Relaxed structures: amorphous Fe62Ni21P10B7

A learned potential made each cell by melting and quenching, and DFT then relaxed it at 0 K.

A cell of the glass, with its volume free (B7Fe61Ni21P9), relaxed in r2SCAN:
98
Lattice="10.3242 0 0 0 10.3242 0 0 0 10.3242" pbc="T T T"
Fe 4.178 1.182 0.044
Fe 2.312 4.822 0.121
Ni 8.816 6.206 0.397
Fe 0.935 7.342 0.63
Fe 8.337 10.317 0.585
Fe 2.053 2.241 0.689
Fe 6.428 5.136 0.797
P 4.193 5.804 0.949
Ni 2.138 10.037 0.852
Fe 4.286 3.436 0.974
Fe 8.3 3.61 1.005
B 7.089 7.146 1.05
Fe 6.226 1.209 1.237
Fe 0.269 4.422 1.238
Ni 3.274 7.841 1.3
Fe 6.308 9.049 1.31
Fe 10.125 1.971 1.361
P 4.184 9.747 1.642
P 0.046 9.988 1.568
B 6.358 3.238 1.683
Fe 8.783 8.318 1.769
P 10.208 6.418 2.437
Fe 2.504 5.82 2.484
Fe 5.347 7.148 2.562
Ni 8.207 1.668 2.696
Fe 2.21 3.395 2.749
B 7.334 10.201 2.732
Fe 3.707 1.351 2.76
Fe 5.173 4.568 2.833
Fe 7.883 6.167 2.785
Fe 1.146 8.44 2.84
Fe 1.289 0.789 3.137
Ni 7.576 3.92 3.287
B 0.778 4.824 3.306
Fe 6.031 2.025 3.445
Fe 10.25 2.86 3.624
Fe 5.311 9.881 3.573
Ni 3.295 7.927 3.82
Ni 7.247 8.423 3.753
Fe 9.276 10.182 3.887
P 4.083 3.206 4.214
Fe 9.492 7.683 4.172
P 6.141 5.938 4.334
Ni 1.334 6.526 4.512
Fe 9.366 4.896 4.632
Fe 3.788 5.592 4.674
Fe 2.468 1.844 4.942
Fe 8.293 2.328 5.113
Fe 1.69 4.209 5.111
Fe 3.494 9.965 5.138
Fe 6.132 3.822 5.316
Fe 5.285 7.904 5.285
Fe 1.179 9.046 5.275
Fe 7.102 10.182 5.36
Ni 0.255 1.156 5.458
Fe 5.05 1.467 5.501
B 10.221 3.167 5.74
Fe 7.755 6.446 5.738
P 10.072 6.602 6.08
Ni 2.992 7.259 6.192
Fe 9.023 8.721 6.243
B 8.834 0.564 6.264
Ni 3.779 3.574 6.382
B 2.057 0.576 6.512
Fe 5.382 5.757 6.619
Fe 5.291 9.729 6.943
Fe 7.872 4.193 6.964
Fe 1.604 2.572 7.119
Ni 0.07 4.661 7.095
Fe 6.948 1.7 7.173
Fe 6.936 8.051 7.371
Ni 2.866 9.3 7.409
Fe 9.466 2.185 7.495
Fe 0.363 10.124 7.467
P 5.565 3.678 7.643
Fe 2.504 5.25 7.606
Fe 0.992 7.57 7.619
Fe 4.387 1.391 7.832
Ni 4.691 7.528 7.902
Ni 8.923 6.616 8.025
Fe 8.302 10.14 8.169
Fe 2.262 0.935 8.809
Fe 6.831 5.843 8.77
Fe 3.269 3.165 8.941
Ni 4.547 5.168 9.117
Ni 8.851 4.366 9.167
Ni 0.538 5.777 9.231
Fe 6.248 0.245 9.275
Fe 0.631 3.262 9.26
Ni 2.79 7.038 9.297
P 1.688 8.995 9.278
Fe 9.741 8.516 9.419
Fe 4.173 9.294 9.493
Fe 0.07 0.72 9.65
Fe 8.256 1.939 9.554
Fe 6.095 2.963 9.73
Ni 7.499 8.228 9.654
Ni 5.362 7.268 10.219

A cell of the glass, with its volume free (B7Fe63Ni21P11), relaxed in r2SCAN:
102
Lattice="10.4586 0 0 0 10.4586 0 0 0 10.4586" pbc="T T T"
P 9.164 8.687 0.031
Fe 3.241 3.506 0.162
P 3.944 1.293 0.432
Fe 6.759 8.831 0.358
Fe 10.05 0.331 0.498
Fe 10.142 2.876 0.753
Ni 8.234 4.761 0.987
P 0.138 5.231 1.004
Fe 1.714 1.562 1.084
Fe 5.719 2.895 1.138
Fe 2.754 9.622 1.067
Fe 6.535 6.325 1.409
Fe 2.223 6.656 1.391
Ni 0.566 8.396 1.391
Fe 7.576 0.695 1.511
Fe 4.452 7.766 1.528
Fe 8.933 6.992 1.625
Fe 5.014 10.424 1.853
Fe 4.379 4.881 2.005
Fe 1.924 4.154 2.097
Ni 7.869 2.912 2.194
Ni 8.931 9.371 2.22
Ni 3.73 2.224 2.437
B 6.41 4.427 2.645
Fe 0.968 10.34 2.633
Fe 6.525 8.959 2.782
Fe 9.617 1.289 2.994
Fe 10.097 3.791 2.979
Fe 0.378 6.278 3.152
B 5.058 3.442 3.317
Fe 2.247 8.21 3.26
Fe 6.138 1.559 3.395
Fe 8.206 5.206 3.486
Ni 3.274 0.078 3.578
Fe 1.699 2.007 3.737
B 3.349 3.881 3.67
Fe 5.869 6.373 3.669
Fe 8.069 7.603 3.763
P 4.527 8.377 3.767
Fe 3.254 6.114 3.86
Fe 10.354 8.64 4.032
Ni 7.887 10.33 4.325
Fe 8.237 2.711 4.422
Fe 1.461 4.342 4.526
B 1.65 9.788 4.598
B 10.348 2.579 4.662
Ni 6.276 4.054 4.759
Fe 4.161 2.198 4.937
Ni 5.316 10.266 4.862
P 9.572 6.599 5.058
Fe 10.449 0.474 5.177
Fe 9.731 4.442 5.496
Fe 1.399 6.773 5.472
Fe 6.287 8.135 5.468
Ni 3.274 8.775 5.549
P 5.233 5.788 5.747
Fe 6.547 1.778 5.771
Ni 3.516 4.41 5.774
Ni 7.548 6.026 5.851
Fe 2.638 0.628 6.018
Fe 8.876 8.509 6.03
Fe 1.287 2.644 6.253
Fe 9.111 2.084 6.476
Fe 0.887 9.028 6.483
Fe 7.06 10.085 6.7
Ni 3.546 6.673 6.879
Fe 5.552 3.579 7.068
Fe 1.611 5.018 7.182
P 3.391 2.638 7.251
P 9.257 10.409 7.29
Fe 4.825 0.612 7.362
Fe 9.588 6.262 7.449
P 10.194 3.84 7.576
Fe 5.029 8.49 7.6
Ni 0.772 0.742 7.689
Fe 7.84 4.165 7.674
Ni 6.006 6.027 7.737
P 2.885 9.261 7.772
Fe 1.341 7.206 8.034
Fe 7.351 8.092 7.984
Fe 7.112 1.72 8.071
Ni 3.798 4.778 8.42
Ni 9.747 8.57 8.382
B 6.257 9.868 8.649
Fe 1.576 3.007 8.81
Fe 9.547 2.046 8.86
Fe 2.855 0.925 8.971
Fe 4.859 2.571 9.121
Ni 8.168 10.303 9.272
Fe 9.481 4.634 9.491
Fe 7.94 6.489 9.608
Fe 3.011 7.619 9.629
Fe 1.288 9.445 9.585
B 0.856 1.236 9.662
Fe 6.159 4.593 9.691
Ni 5.482 7.168 9.72
Fe 4.415 9.541 9.736
Ni 1.764 5.3 9.789
Ni 0.01 6.924 9.992
Fe 6.05 0.776 10.135
Fe 7.715 2.619 10.225
P 3.985 5.72 10.431

A cell of the glass, with its volume free (B7Fe61Ni21P9), relaxed in r2SCAN:
98
Lattice="10.3462 0 0 0 10.3462 0 0 0 10.3462" pbc="T T T"
Fe 10.028 0.588 0.024
P 0.281 6.131 0.026
B 8.208 9.739 0.198
Fe 4.961 1.085 0.334
Ni 9.825 3.05 0.473
Fe 8.832 7.813 0.481
P 6.345 4.663 0.712
Fe 6.119 9.335 0.712
Fe 2.111 0.609 0.86
Fe 6.47 6.907 0.878
Fe 2.43 3.069 1.024
Fe 8.639 5.332 1.03
Fe 2.271 5.605 1.07
Fe 8.088 1.209 1.206
Ni 5.896 2.797 1.512
Fe 4.232 7.45 1.506
Fe 2.133 8.441 1.83
Fe 4.32 4.676 2.062
Ni 4.213 9.935 2.103
Fe 0.384 4.592 2.186
Fe 0.061 9.734 2.165
Fe 0.44 1.837 2.306
Fe 8.136 3.297 2.329
Ni 8.019 9.368 2.281
Ni 3.859 1.932 2.524
Fe 0.065 7.06 2.478
P 8.002 7.112 2.525
Fe 6.326 0.784 2.754
Fe 6.553 5.188 2.983
Fe 5.967 8.408 3.162
Fe 2.28 0.256 3.341
Fe 2.552 6.322 3.268
Ni 2.372 3.764 3.364
P 4.767 6.491 3.669
Fe 8.887 5.361 3.814
Fe 8.785 1.077 3.924
Fe 5.533 2.986 3.902
P 9.846 3.275 3.88
Fe 3.65 8.569 3.967
Ni 9.309 8.996 4.24
B 0.416 10.34 4.236
Fe 1.24 8.315 4.276
Fe 4.795 0.449 4.519
Ni 0.93 1.849 4.745
Fe 0.857 5.532 4.694
B 6.705 1.439 4.784
Fe 7.755 3.195 4.828
Fe 7.728 7.223 4.8
Fe 7.092 9.757 4.82
B 9.878 7.101 4.878
Fe 3.339 2.119 5.04
Fe 4.189 4.663 4.979
Ni 6.651 5.084 5.406
P 1.893 3.74 5.584
Ni 5.556 7.285 5.561
Fe 3.202 7.04 5.724
Fe 2.198 10.049 5.75
Fe 9.684 2.989 6.242
Fe 10.059 0.288 6.322
Fe 4.622 9.26 6.285
Fe 5.647 2.546 6.424
Fe 9.173 5.609 6.36
Fe 1.006 7.033 6.521
Fe 9.117 8.291 6.515
Fe 7.768 1.07 6.645
Ni 6.871 9.022 6.971
Ni 3.782 0.94 7.103
Fe 1.477 2.142 7.209
Fe 3.501 3.587 7.217
Ni 7.267 6.683 7.19
Fe 5.345 5.115 7.342
Fe 7.629 3.905 7.367
Fe 0.866 4.7 7.473
P 3.076 5.946 7.711
Ni 2.806 8.765 7.782
P 0.593 8.692 7.91
Ni 4.869 7.379 7.992
B 6.877 2.255 8.222
B 5.327 1.425 8.416
Fe 9.301 2.045 8.44
Fe 9.042 9.727 8.53
Fe 1.448 0.268 8.64
Ni 9.506 7.017 8.574
Ni 5.125 9.763 8.629
Ni 9.431 4.602 9.015
Fe 3.315 1.852 9.173
Fe 5.257 3.42 9.196
Fe 7.197 5.636 9.176
Fe 7.147 8.243 9.153
Ni 7.124 0.64 9.288
Fe 2.576 4.383 9.321
P 1.089 2.423 9.51
Fe 2.655 7.167 9.673
Ni 7.6 3.169 9.942
Fe 4.583 5.719 9.95
B 5.05 7.909 9.911
Ni 0.712 8.606 10.193
Fe 3.475 9.346 10.181

A cell of the glass, with its volume free (B7Fe63Ni21P11), relaxed in r2SCAN:
102
Lattice="10.4671 0 0 0 10.4671 0 0 0 10.4671" pbc="T T T"
Fe 9.251 0.797 0.205
B 5.635 2.481 0.175
Fe 1.452 7.989 0.23
Fe 6.969 4.588 0.364
Fe 9.584 3.605 0.454
Fe 3.526 1.669 0.613
B 8.897 5.68 0.619
Fe 5.493 6.639 0.743
B 0.109 9.694 0.706
Fe 5.875 0.439 0.751
Ni 2.09 3.708 0.819
Ni 4.593 4.042 0.803
Fe 0.877 1.654 1.039
Fe 0.527 5.623 1.127
Fe 3.051 5.964 1.171
Fe 7.874 9.426 1.208
Fe 9.664 7.726 1.304
Fe 3.675 8.253 1.357
Fe 7.274 2.354 1.728
Fe 1.955 10.018 1.702
Fe 7.541 6.693 2.057
Fe 5.792 8.551 2.226
P 9.451 2.113 2.304
Ni 5.031 2.297 2.356
Fe 8.44 4.365 2.411
Ni 9.939 10.286 2.484
Fe 4.157 0.001 2.623
Fe 5.753 5.039 2.723
Ni 1.639 7.632 2.713
Fe 0.614 3.661 2.852
P 6.389 0.297 3.01
Fe 3.428 3.978 3.004
Fe 2.428 1.647 3.064
P 1.795 5.59 3.339
Fe 4.12 6.732 3.408
B 3.317 8.758 3.442
Fe 9.731 6.033 3.459
P 10.099 8.36 3.463
Fe 7.861 8.803 3.598
Ni 8.193 1.12 3.823
B 6.317 7.19 3.829
Ni 6.712 3.203 4.02
Fe 1.494 9.748 4.046
Fe 0.222 1.645 4.198
Ni 7.444 5.602 4.364
Fe 4.623 1.845 4.593
Fe 5.388 8.957 4.579
Fe 8.878 3.586 4.764
Ni 2.404 2.961 5.045
Ni 0.673 7.27 5.048
Fe 4.851 4.22 5.06
Fe 3.524 10.353 5.147
Fe 0.61 4.639 5.152
Fe 9.644 9.751 5.221
Fe 2.868 5.565 5.39
Ni 3.037 8.059 5.388
Fe 5.258 6.595 5.613
Ni 7.222 10.225 5.676
Fe 7.473 7.681 5.753
P 8.891 1.355 5.911
Fe 1.595 0.911 6.011
Fe 9.239 5.741 6.209
P 1.219 9.08 6.282
Ni 6.22 2.45 6.408
Ni 0.144 2.683 6.5
P 5.311 0.368 6.554
Fe 6.864 4.982 6.607
Fe 3.819 2.194 7.02
Ni 9.8 8.04 7.098
Ni 5.031 8.708 7.082
Fe 8.395 3.279 7.222
Fe 2.066 4.028 7.184
Fe 1.169 6.219 7.192
P 3.53 6.979 7.251
B 10.3 4.512 7.402
Ni 4.337 4.914 7.381
Fe 10.285 0.059 7.637
Fe 3.048 10.155 7.619
Ni 7.721 0.983 7.724
P 8.157 6.796 7.901
Fe 7.448 8.979 7.88
Ni 1.589 1.848 8.24
Fe 5.945 6.727 8.342
Fe 1.503 8.364 8.422
Fe 5.951 3.588 8.595
Ni 9.753 2.159 8.84
Fe 5.286 1.145 8.865
Fe 8.542 4.752 8.965
B 3.207 1.202 9.069
Fe 3.347 3.313 9.2
Fe 0.716 3.956 9.179
Fe 10.231 6.514 9.342
Fe 2.188 5.774 9.363
Fe 3.745 7.612 9.428
Fe 9.541 8.981 9.498
P 4.497 5.366 9.596
P 7.452 10.426 9.606
Fe 1.289 0.012 9.672
Fe 7.548 2.341 9.773
Fe 5.845 8.759 9.945
Ni 7.806 7.097 10.083
Fe 3.585 9.906 10.128
